Relaxed crystal structures

MgZnTeS (R3m), relaxed in r2SCAN+rVV10:
{"group": "R3m", "cell": {"a": 4.171, "c": 20.297}, "sites": [["Mg", "3a", 0, 0, 0], ["Zn", "3a", 0, 0, 0.4801], ["Te", "3a", 0, 0, 0.8617], ["S", "3a", 0, 0, 0.365]]}
